Relaxed structures: amorphous C51H29Si20 at 2.230 g/cm³

A learned potential made each cell by melting and quenching, and DFT then relaxed it at 0 K.

A cell of the glass, at a fixed density (C63H36Si25), relaxed in r2SCAN+rVV10:
124
Lattice="10.3643 0 0 0 10.3643 0 0 0 10.3643" pbc="T T T"
C 4.686 2.079 0.061
H 6.002 3.735 0.103
Si 2.65 0.269 0.215
H 8.163 2.605 0.231
H 7.414 1.045 0.29
C 6.019 2.711 0.468
H 5.102 9.655 0.519
H 9.148 0.083 0.592
C 7.079 5.654 0.587
C 8.35 5.052 0.735
Si 8.41 9.141 0.7
C 0.43 3.593 1.005
C 4.077 1.098 1.106
C 1.535 2.697 1.097
C 1.295 7.961 1.106
H 6.099 0.523 1.179
H 0.674 10.029 1.243
C 5.137 0.032 1.332
H 3.763 4.664 1.308
Si 4.406 6.006 1.282
C 1.617 9.466 1.283
H 6.078 2.806 1.548
Si 9.815 7.549 1.511
C 6.174 5.689 1.659
C 8.568 4.258 1.873
H 1.553 5.369 1.899
C 9.883 3.713 2.115
C 2.458 2.681 2.216
C 3.672 1.948 2.266
H 1.994 9.659 2.296
Si 1.755 6.733 2.446
Si 7.08 9.363 2.583
C 3.619 6.911 2.673
C 5.249 9.683 2.66
C 6.499 5.041 2.842
H 7.509 0.41 2.872
C 7.598 4.203 2.854
H 9.89 0.728 2.973
H 5.647 1.835 3.143
C 4.667 2.294 3.239
C 10.144 3.426 3.438
C 2.237 3.49 3.415
H 5.233 0.069 3.467
Si 4.095 8.526 3.452
Si 9.67 8.657 3.513
H 7.708 3.553 3.707
C 9.966 0.188 3.929
H 2.846 9.207 3.857
H 9.126 6.02 4.029
C 7.734 8.319 3.951
H 1.856 0.404 4.142
C 1.02 3.502 4.061
H 9.317 3.463 4.123
Si 4.016 5.86 4.127
C 4.567 3.292 4.166
C 5.833 5.306 4.165
C 3.291 4.019 4.325
H 8.255 1.461 4.467
C 0.894 0.522 4.629
Si 0.942 7.316 4.629
Si 7.032 6.698 4.771
C 8.853 0.662 4.912
C 5.699 3.925 4.875
C 8.651 5.94 5.012
H 8.724 4.905 5.3
Si 7.76 9.513 5.329
C 1.166 3.896 5.443
Si 4.777 8.367 5.729
H 6.294 9.855 5.731
C 0.731 1.089 5.848
H 3.729 2.069 5.793
C 6.372 3.226 5.817
C 2.627 3.978 5.762
Si 2.782 6.921 5.93
H 5.994 2.212 5.965
C 9.619 1.129 6.169
Si 9.62 6.988 6.236
C 6.081 7.175 6.311
C 0.223 4.005 6.404
C 3.007 2.537 6.473
C 7.46 3.611 6.747
H 7.641 4.683 6.667
C 2.902 5.177 6.717
H 5.603 6.244 6.657
C 8.618 8.622 6.729
C 1.825 1.511 6.843
Si 9.204 2.829 6.781
C 3.291 8.511 6.873
H 1.999 5.225 7.377
Si 2.237 10.1 7.517
Si 9.241 10.201 7.508
Si 7.193 7.866 7.619
C 0.324 4.738 7.702
C 9.865 5.894 7.772
C 3.605 2.779 7.905
C 7.628 0.739 8.105
Si 4.035 4.645 8.072
C 6.308 0.928 8.182
H 9.424 2.663 8.225
C 7.105 3.392 8.212
C 0.54 9.612 8.183
H 6.084 3.792 8.372
H 6.377 8.836 8.376
Si 1.808 2.518 8.581
Si 4.581 1.307 8.706
Si 3.652 8.334 8.727
C 7.201 2.011 8.791
H 7.746 4.04 8.803
C 7.744 6.572 8.818
C 0.729 4.024 8.852
C 9.041 5.95 8.93
C 0.459 8.476 8.922
C 3.46 10.197 8.959
H 9.825 8.185 9.265
Si 4.871 6.476 9.436
C 6.741 6.277 9.71
Si 1.754 7.358 9.689
H 7.73 9.038 9.758
H 0.543 1.402 10.15
C 0.081 4.231 10.098
C 9.316 5.108 10.056
C 1.587 1.75 10.282
C 7.272 2.055 10.282
H 3.971 2.91 10.361

A cell of the glass, at a fixed density (C63H36Si25), relaxed in r2SCAN+rVV10:
124
Lattice="10.3643 0 0 0 10.3643 0 0 0 10.3643" pbc="T T T"
C 1.276 4.353 0.053
H 2.849 9.224 0.648
C 8.861 3.231 0.695
Si 9.851 4.846 0.707
H 6.492 0.008 0.792
H 5.944 2.487 0.809
H 3.709 7.683 0.753
C 1.785 9.295 0.843
C 3.275 5.165 0.937
C 1.565 2.097 1.015
C 2.299 4.235 1.071
C 5.561 5.913 1.185
Si 7.8 8.297 1.258
Si 8.857 0.618 1.393
H 1.621 7.154 1.391
C 7.231 10.046 1.515
C 4.52 5.056 1.587
C 2.431 2.985 1.667
Si 1.463 0.47 1.845
C 1.347 8.141 1.769
C 8.553 2.4 1.948
H 7.464 2.419 2.063
Si 9.923 8.441 2.08
Si 6.957 6.473 2.292
C 4.617 3.848 2.414
C 3.601 2.819 2.489
H 6.782 10.145 2.506
C 10.128 10.263 2.477
H 6.645 4.266 2.83
Si 9.152 5.801 2.82
C 5.82 3.582 3.019
H 1.7 5.969 3
C 2.921 0.456 3.078
C 3.872 1.605 3.181
H 3.279 6.189 3.646
Si 1.913 8.241 3.624
Si 9.019 2.811 3.746
C 3.178 9.611 3.67
H 5.124 6.93 3.756
C 5.046 1.523 3.945
C 6.036 2.516 3.885
C 2.226 6.402 3.861
H 7.598 0.411 4.008
C 6.195 6.837 3.981
C 9.19 4.616 4.249
H 4.104 9.503 4.23
C 7.846 8.706 4.283
Si 10.013 10.344 4.316
Si 9.327 7.649 4.468
C 6.595 8.176 4.506
H 5.207 0.67 4.588
H 4.384 4.779 4.574
Si 0.649 2.001 4.669
C 7.281 2.592 4.677
C 8.118 10.113 4.722
C 0.505 8.728 4.786
H 1.984 4.56 4.858
C 1.776 5.626 5.094
C 6.295 5.716 5.104
Si 7.552 4.366 5.17
C 4.861 5.361 5.357
C 5.726 8.782 5.448
H 7.311 1.905 5.515
Si 10.27 5.386 5.577
H 4.78 8.293 5.636
H 3.639 3.137 5.887
C 7.522 10.314 6.09
C 9.137 6.826 6.172
C 4.091 5.94 6.301
C 6.154 9.79 6.3
C 2.571 5.98 6.359
H 3.244 9.283 6.438
H 2.334 7.025 6.628
Si 0.511 9.042 6.643
Si 9.992 0.856 6.719
H 3.728 1.651 6.816
Si 7.409 6.122 6.757
C 3.65 2.736 6.901
Si 0.739 2.78 6.865
C 8.258 0.469 7.113
C 0.091 4.479 7.158
C 9.681 7.745 7.283
H 4.564 3.1 7.391
C 4.665 6.579 7.435
C 5.472 10.272 7.445
C 3.101 9.501 7.5
C 2.397 3.123 7.673
Si 1.825 4.93 7.742
C 5.952 6.663 7.884
C 1.789 9.379 7.946
H 6.073 0.645 7.967
H 7.777 2.647 7.999
Si 8.922 4.806 8.133
H 3.895 6.927 8.099
C 4.28 10.009 8.112
C 8.747 8.252 8.343
C 8.354 3.183 8.76
Si 8.315 9.995 8.763
H 2.331 1.385 8.892
Si 0.115 7.198 8.985
C 2.358 2.464 9.058
C 6.23 6.773 9.299
H 3.742 7.889 9.382
H 7.005 9.895 9.415
C 4.283 0.066 9.549
H 5.697 2.864 9.468
C 1.841 5.492 9.507
H 3.302 2.685 9.579
Si 7.987 7.177 9.637
Si 0.8 9.394 9.616
H 4.844 0.984 9.683
Si 9.769 2.254 9.657
C 9.302 5.891 9.665
H 3.293 0.241 9.947
C 9.606 0.373 9.925
H 6.719 1.502 9.92
C 1.193 2.8 10.014
C 7.627 3.441 10.099
C 6.437 2.517 10.2
H 7.229 4.462 10.178
C 2.954 6.002 10.211
C 3.877 7.155 10.166
H 4.77 9.665 10.167
C 5.3 6.659 10.317

A cell of the glass, at a fixed density (C64H36Si25), relaxed in r2SCAN+rVV10:
125
Lattice="10.3919 0 0 0 10.3919 0 0 0 10.3919" pbc="T T T"
H 3.151 0.673 0.02
C 2.534 6.553 0.09
C 3.724 4.299 0.247
C 2.928 10.008 0.226
C 4.929 8.43 0.313
H 0.375 9.038 0.381
C 10.179 9.958 0.435
H 7.683 5.618 0.527
H 0.51 5.661 0.482
C 8.405 7.613 0.464
H 0.46 0.393 0.642
C 5.387 2.553 0.726
C 2.779 5.228 0.748
C 10.3 3.294 0.793
H 2.334 7.321 0.837
H 4.424 7.571 0.76
C 7.632 6.623 0.94
H 8.213 8.594 0.875
C 8.162 2.235 1.014
C 4.128 3.177 1.004
H 0.917 3.468 1.137
H 9.522 9.848 1.291
C 5.924 1.402 1.407
C 9.546 2.343 1.389
H 5.635 6.497 1.502
C 5.582 9.171 1.489
C 7.294 1.34 1.625
C 2.849 9.831 1.742
C 5.149 0.216 1.786
H 0.803 6.668 1.773
C 2.169 5.008 2
C 6.567 6.867 1.957
H 3.092 8.811 2.027
H 1.851 10.042 2.134
C 3.865 0.424 2.212
C 3.403 2.901 2.209
H 9.462 5.316 2.195
C 6.448 8.398 2.271
H 0.808 1.478 2.357
C 10.182 1.79 2.634
C 1.118 5.962 2.552
H 3.694 6.619 2.602
C 3.4 1.647 2.83
C 2.518 3.898 2.765
C 10.218 5.225 2.982
H 9.98 10.111 3.024
Si 7.775 0.324 3.064
C 7.437 8.966 3.152
C 9.547 0.649 3.432
C 3.128 7.105 3.393
Si 0.043 3.415 3.535
Si 6.645 5.685 3.495
C 1.805 6.862 3.547
H 5.245 5.634 4.012
H 3.853 9.69 4.026
C 1.853 3.546 4.058
Si 7.327 3.482 4.353
Si 2.531 1.834 4.459
Si 8.25 8.235 4.595
Si 3.775 8.324 4.58
Si 9.394 5.445 4.671
Si 6.417 1.22 4.776
C 9.123 3.583 4.809
C 7.792 6.403 4.762
Si 10.17 0.249 5.148
Si 1.008 7.519 5.136
C 1.508 0.61 5.156
C 9.966 8.743 5.263
Si 1.731 4.598 5.635
C 5.178 8.131 5.701
Si 4.442 1.752 5.835
C 0.385 5.914 5.834
H 3.067 5.141 5.942
C 2.516 8.161 5.933
Si 6.633 7.043 6.129
Si 6.085 9.663 6.264
Si 2.122 9.879 6.335
Si 6.181 3.223 6.373
C 7.554 8.617 6.36
Si 9.633 2.976 6.469
C 9.382 1.123 6.724
C 1.037 3.392 6.816
Si 7.53 1.318 6.899
Si 9.2 8.417 7.011
Si 3.933 7.827 7.075
C 5.888 5.875 7.403
Si 9.717 6.226 7.372
C 4.534 6.162 7.612
C 1.743 2.853 7.826
Si 8.305 4.379 7.805
H 2.818 3.04 7.897
C 6.453 4.706 8.036
C 1.299 9.732 7.984
C 2.813 10.121 7.999
Si 5.919 0.319 8.308
Si 0.041 0.631 8.269
H 3.021 0.724 8.373
C 3.786 5.356 8.449
H 1.107 8.733 8.379
H 2.706 5.432 8.462
C 3.744 9.082 8.522
H 4.935 1.326 8.749
H 7.872 8.902 8.769
C 1.137 2.035 8.884
C 8.968 8.856 8.854
H 9.117 2.563 9.038
C 5.759 4.169 9.214
C 9.882 6.486 9.205
C 8.696 3.519 9.397
C 4.42 4.564 9.403
H 0.567 2.709 9.503
H 6.556 10.058 9.475
H 1.876 1.613 9.562
C 9.376 10.18 9.552
C 9.219 7.596 9.654
H 8.469 0.347 9.798
H 1.715 6.592 9.765
H 3.402 6.848 9.914
C 3.925 9.155 9.885
C 10.204 5.411 10.105
H 5.705 8.003 10.055
H 1.969 9.827 10.146
C 6.293 3.235 10.2
C 9.78 4.144 10.173
C 7.656 3.017 10.339

A cell of the glass, at a fixed density (C63H36Si24), relaxed in r2SCAN+rVV10:
123
Lattice="10.299 0 0 0 10.299 0 0 0 10.299" pbc="T T T"
C 4.408 3.876 0.145
Si 1.599 7.256 0.055
C 3.76 10.055 0.172
H 8.875 2.275 0.368
Si 7.422 5.88 0.398
C 3.347 2.814 0.503
C 4.255 7.148 0.543
C 1.405 5.554 0.737
C 0.613 2.877 0.795
H 0.348 5.432 1.008
Si 6.012 7.656 0.999
C 9.576 2.601 1.134
C 7.022 9.404 1.231
Si 3.676 1.212 1.323
Si 4.125 5.377 1.32
Si 3.506 8.621 1.331
Si 1.109 10.201 1.342
Si 6.563 1.004 1.449
C 1.651 8.445 1.529
C 2.351 5.099 1.86
Si 1.987 3.087 2.014
H 7.811 4.17 2.013
C 7.645 5.223 2.204
C 2.099 1.032 2.346
C 9.12 2.547 2.395
H 9.498 10.145 2.39
C 5.057 1.275 2.526
C 7.72 8.958 2.538
C 7.768 1.953 2.634
H 9.715 5.194 2.735
H 9.037 6.81 2.83
H 5.115 2.325 2.863
Si 5.849 5.486 2.889
C 5.862 7.366 2.863
C 8.823 5.758 3.018
C 8.938 9.437 3.022
H 7.107 2.716 3.077
Si 2.017 8.129 3.369
C 7.03 8.063 3.412
H 7.868 1.232 3.453
Si 4.376 8.291 3.542
C 9.851 2.92 3.658
Si 1.991 5.066 3.651
C 1.036 3.421 3.916
Si 2.379 0.185 3.982
Si 4.762 0.249 4.039
H 8.697 5.635 4.099
H 9.839 1.95 4.175
H 9.147 3.51 4.264
C 9.381 9.189 4.321
Si 4.206 4.455 4.399
C 1.385 6.696 4.386
H 0.297 6.713 4.497
H 7.029 0.064 4.639
C 7.4 7.882 4.765
C 6.234 0.553 5.207
H 6.445 1.624 5.151
H 6.336 6.096 5.246
C 8.549 8.498 5.243
Si 0.512 10.036 5.175
C 1.332 2.888 5.31
H 1.825 6.818 5.384
C 6.524 7.089 5.682
H 6.465 3.496 5.86
Si 4.804 7.906 5.869
C 2.465 2.672 6.068
C 3.783 3.324 6.088
C 3.83 4.834 6.102
C 0.151 2.767 6.337
Si 9.518 1.152 6.41
H 4.138 10.156 6.452
H 8.264 4.642 6.608
C 6.197 0.066 6.664
C 8.838 8.533 6.726
C 0.014 4.105 6.842
H 2.454 0.687 6.924
C 6.206 3.27 6.901
C 9.255 4.945 6.928
C 4.946 9.504 6.856
C 4.803 2.768 7.04
Si 0.432 8.676 7.012
C 3.566 5.689 7.126
H 6.002 0.961 7.245
C 2.151 1.709 7.233
H 0.974 4.495 7.178
C 6.966 6.921 7.162
C 3.848 7.071 7.152
H 6.954 2.596 7.328
C 9.484 6.268 7.327
C 0.665 1.812 7.454
H 6.288 4.195 7.476
H 6.688 5.923 7.507
C 8.405 7.245 7.47
Si 7.887 10.018 7.471
H 1.367 6.243 7.551
C 0.487 6.86 7.665
H 6.371 7.592 7.798
H 3.14 5.192 8.003
C 4.398 2.06 8.147
C 4.494 9.145 8.24
C 3.863 7.908 8.345
C 2.972 2.042 8.422
C 0.624 9.118 8.732
C 0.155 1.91 8.864
H 9.471 2.398 8.855
C 0.362 7.633 9.055
C 5.201 1.292 9.153
H 3.291 6.16 9.262
Si 8.79 7.357 9.422
C 4.833 10.089 9.374
H 4.114 4.263 9.456
C 2.476 2.469 9.625
H 7.807 3.714 9.648
C 3.368 7.204 9.571
Si 10.235 0.169 9.674
H 5.765 9.703 9.8
C 1.066 2.525 9.853
Si 8.125 9.488 9.913
H 2.798 10.05 9.916
C 6.901 4.22 9.993
C 5.979 1.897 10.103
H 1.527 4.911 10.148
C 5.847 3.395 10.204

A cell of the glass, at a fixed density (C63H36Si25), relaxed in r2SCAN+rVV10:
124
Lattice="10.3643 0 0 0 10.3643 0 0 0 10.3643" pbc="T T T"
C 6.509 3.518 0.03
H 5.931 6.168 0.137
Si 0.995 6.849 0.237
H 0.272 1.261 0.295
H 2.235 2.023 0.273
C 2.661 9.713 0.302
C 5.272 2.734 0.399
C 3.862 6.567 0.437
Si 3.288 1.061 0.593
H 8.589 7.458 0.604
C 6.078 8.21 0.659
H 3.802 5.508 0.761
C 5.358 6.874 0.752
C 8.65 4.527 0.882
C 7.355 4.092 1.138
C 2.68 7.26 1.195
C 2.908 8.768 1.25
H 7.812 10.216 1.153
Si 0.436 2.29 1.362
C 0.263 5.871 1.603
C 4.922 2.701 1.716
H 6.43 0.651 1.787
H 8.384 2.014 1.787
H 5.525 6.537 1.784
C 6.303 8.877 1.798
C 9.317 5.282 1.88
C 7.076 10.143 1.958
C 3.872 1.713 2.226
Si 1.794 4.841 2.342
C 9.296 2.008 2.385
C 6.806 4.259 2.4
C 5.549 3.634 2.643
C 2.526 6.556 2.663
H 5.886 8.434 2.699
Si 2.259 2.585 2.761
Si 0.667 7.033 3.045
Si 3.252 9.402 2.986
H 5.293 0.293 3.147
Si 9.603 0.318 3.113
C 8.817 5.459 3.199
C 4.259 0.615 3.277
C 7.792 10.269 3.332
H 6.887 1.945 3.52
C 7.496 4.952 3.462
Si 0.979 9.304 3.535
H 7.928 8.139 3.598
C 4.912 3.932 3.81
C 9.09 1.937 3.908
Si 3.604 7.339 3.911
H 3.925 3.536 3.996
C 7.574 1.33 4.105
C 9.846 6.047 4.194
C 7.64 9.024 4.178
Si 0.578 4.445 4.333
H 6.612 8.872 4.513
C 6.772 5.189 4.646
C 5.443 4.793 4.753
C 9.867 2.822 4.894
Si 4.082 0.979 5.135
Si 2.223 2.342 5.126
H 8.275 9.057 5.063
H 7.227 5.782 5.424
C 4.327 6.799 5.403
C 7.014 1.139 5.52
H 9.096 3.343 5.483
C 4.522 5.35 5.795
H 5.896 8.281 5.839
Si 1.168 8.705 5.813
C 0.516 2.084 5.873
Si 2.683 4.611 5.918
Si 10.025 6.831 5.911
C 5.683 1.379 6.032
H 8.956 0.553 6.054
H 7.61 7.344 6.207
C 4.917 7.939 6.18
Si 3.54 9.269 6.158
C 7.932 0.611 6.408
Si 0.594 0.375 6.816
C 8.461 7.204 6.875
H 5.841 4.226 7.045
H 8.364 3.133 7.139
C 5.211 5.12 7.155
H 5.059 7.697 7.24
Si 0.456 3.251 7.348
Si 1.026 5.546 7.346
H 5.895 5.949 7.335
H 8.634 8.178 7.321
C 5.379 1.065 7.408
C 7.587 0.043 7.624
H 7.971 5.202 7.575
H 9.076 1.763 7.892
C 9.118 2.85 7.884
Si 3.312 3.353 7.945
C 6.225 0.097 8.012
C 8.181 6.196 7.973
Si 2.537 8.368 8.007
Si 2.31 0.955 8.282
C 4.232 1.659 8.264
C 4.284 4.932 8.348
C 9.966 10.05 8.363
C 8.564 9.824 8.52
H 6.797 2.493 8.561
H 9.039 6.096 8.638
H 7.336 6.5 8.605
C 1.686 2.78 8.652
Si 3.247 6.333 9.035
C 5.776 9.585 9.034
C 8.648 3.296 9.182
H 4.895 4.712 9.222
C 1.49 5.674 9.232
H 4.714 9.511 9.234
C 0.476 9.394 9.276
C 1.966 9.693 9.308
C 7.341 2.673 9.489
C 8.06 8.996 9.576
C 4.662 1.655 9.846
H 6.267 4.402 9.786
C 6.637 8.848 9.791
H 5.423 0.87 9.9
H 7.529 1.674 9.923
Si 0.885 3.979 9.955
C 9.339 4.104 10.017
C 10.348 8.344 10.111
C 8.981 8.22 10.297
